Relaxed structures from a DFT study of the reaction SbCl3(g) → SbCl2* + Cl* (dissociative adsorption) at two bonded surface atoms (bare Si and bare Si) on otherwise H-covered Si(110)

They can include metastable forms and reference structures, such as a clean host or a free molecule. Learned potentials proposed many of the starting structures, and made any amorphous part.

A slab (Cl3H22SbSi60), relaxed in r2SCAN+rVV10 with the first 24 atoms held:
86
Lattice="11.5311 0 0 0 10.8716 0 0 0 27.5" pbc="T T F"
H 0 0.499 6
H 3.844 0.499 6
H 7.687 0.499 6
H 1.922 3.578 6
H 5.766 3.578 6
H 9.609 3.578 6
H 0 5.934 6
H 3.844 5.934 6
H 7.687 5.934 6
H 1.922 9.014 6
H 5.766 9.014 6
H 9.609 9.014 6
Si 0 1.359 7.217
Si 3.844 1.359 7.217
Si 7.687 1.359 7.217
Si 1.922 2.718 7.217
Si 5.766 2.718 7.217
Si 9.609 2.718 7.217
Si 0 6.795 7.217
Si 3.844 6.795 7.217
Si 7.687 6.795 7.217
Si 1.922 8.154 7.217
Si 5.766 8.154 7.217
Si 9.609 8.154 7.217
Si 1.923 4.079 9.128
Si 5.764 4.077 9.134
Si 9.609 4.078 9.128
Si 0 5.437 9.13
Si 3.845 5.438 9.13
Si 7.685 5.435 9.126
Si 1.923 9.511 9.132
Si 5.765 9.511 9.135
Si 9.608 9.515 9.128
Si 0.002 10.867 9.127
Si 3.845 10.869 9.129
Si 7.684 10.87 9.13
Si 0.004 1.355 11.042
Si 3.846 1.354 11.049
Si 1.925 2.712 11.039
Si 9.608 2.704 11.035
Si 3.845 6.8 11.047
Si 7.685 6.799 11.039
Si 11.53 6.801 11.046
Si 9.606 8.159 11.048
Si 7.682 1.353 11.052
Si 5.764 2.716 11.056
Si 1.923 8.16 11.059
Si 5.764 8.162 11.065
Si 7.7 5.417 12.937
Si 11.523 5.422 12.949
Si 0 0.005 12.966
Si 3.847 0.009 12.984
Si 7.681 0.014 12.987
Si 1.92 4.073 12.951
Si 5.763 4.08 12.98
Si 9.612 4.051 12.952
Si 3.839 5.437 12.961
Si 1.921 9.518 12.986
Si 5.768 9.509 13.006
Si 9.607 9.525 12.965
Si 7.726 6.785 14.831
Si 3.835 1.42 14.876
Si 7.681 1.377 14.911
Si 11.525 1.363 14.881
Si 1.893 2.735 14.879
Si 5.77 2.746 14.925
Si 9.61 2.714 14.885
Si 3.83 6.805 14.871
Si 11.525 6.775 14.861
Si 1.898 8.132 14.887
Si 5.788 8.103 14.906
Si 9.627 8.147 14.862
H 7.798 5.893 16.036
H 0.005 0.488 16.092
H 7.674 0.478 16.1
H 1.867 3.634 16.067
H 9.641 3.625 16.066
H 3.783 5.898 16.068
H 11.51 5.909 16.079
H 5.85 8.929 16.144
H 1.847 8.963 16.121
H 9.61 8.997 16.09
Cl 3.856 0.162 16.536
Sb 5.819 4.262 17.137
Cl 7.471 2.919 18.19
Cl 3.936 3.307 18.206

A slab (Cl3H22SbSi60), relaxed in r2SCAN+rVV10 with the first 24 atoms held:
86
Lattice="11.5311 0 0 0 10.8716 0 0 0 27.5" pbc="T T F"
H 0 0.499 6
H 3.844 0.499 6
H 7.687 0.499 6
H 1.922 3.578 6
H 5.766 3.578 6
H 9.609 3.578 6
H 0 5.934 6
H 3.844 5.934 6
H 7.687 5.934 6
H 1.922 9.014 6
H 5.766 9.014 6
H 9.609 9.014 6
Si 0 1.359 7.217
Si 3.844 1.359 7.217
Si 7.687 1.359 7.217
Si 1.922 2.718 7.217
Si 5.766 2.718 7.217
Si 9.609 2.718 7.217
Si 0 6.795 7.217
Si 3.844 6.795 7.217
Si 7.687 6.795 7.217
Si 1.922 8.154 7.217
Si 5.766 8.154 7.217
Si 9.609 8.154 7.217
Si 0.001 -0.001 9.129
Si 3.845 0 9.134
Si 1.925 4.079 9.13
Si 5.764 4.08 9.13
Si 9.607 4.081 9.127
Si 0.002 5.434 9.128
Si 3.844 5.438 9.134
Si 7.686 5.437 9.133
Si 1.924 9.513 9.126
Si 5.764 9.511 9.131
Si 9.609 9.511 9.13
Si 7.686 10.869 9.126
Si 0 1.373 11.037
Si 7.684 1.364 11.037
Si 9.606 2.722 11.043
Si 0.003 6.789 11.048
Si 1.924 8.149 11.04
Si 5.764 8.149 11.049
Si 9.611 8.148 11.046
Si 3.845 1.36 11.057
Si 1.927 2.723 11.05
Si 5.763 2.722 11.051
Si 3.845 6.787 11.065
Si 7.686 6.789 11.059
Si 7.689 0.003 12.947
Si 1.909 9.53 12.939
Si 9.617 9.527 12.948
Si 11.528 0.025 12.954
Si 1.929 4.063 12.983
Si 5.765 4.068 12.985
Si 9.608 4.073 12.967
Si 0.003 5.423 12.964
Si 3.841 5.439 13.004
Si 7.689 5.433 12.988
Si 5.77 9.511 12.964
Si 3.845 10.867 12.981
Si 1.884 8.161 14.833
Si 3.839 1.333 14.923
Si 7.717 1.342 14.876
Si 0 1.364 14.884
Si 1.927 2.702 14.907
Si 5.774 2.658 14.878
Si 9.615 2.714 14.881
Si 3.82 6.841 14.905
Si 7.711 6.818 14.89
Si 11.513 6.801 14.861
Si 5.777 8.144 14.876
Si 9.615 8.175 14.861
H 1.811 9.049 16.041
H 7.75 0.433 16.056
H 11.507 0.46 16.071
H 1.93 3.606 16.092
H 9.604 3.587 16.092
H 3.76 6.012 16.141
H 7.762 5.984 16.122
H 11.528 5.953 16.09
H 5.812 9.048 16.075
H 9.632 9.041 16.077
Cl 5.746 3.895 16.553
Sb 3.793 10.713 17.149
Cl 5.74 0.718 18.172
Cl 2.227 1.263 18.227
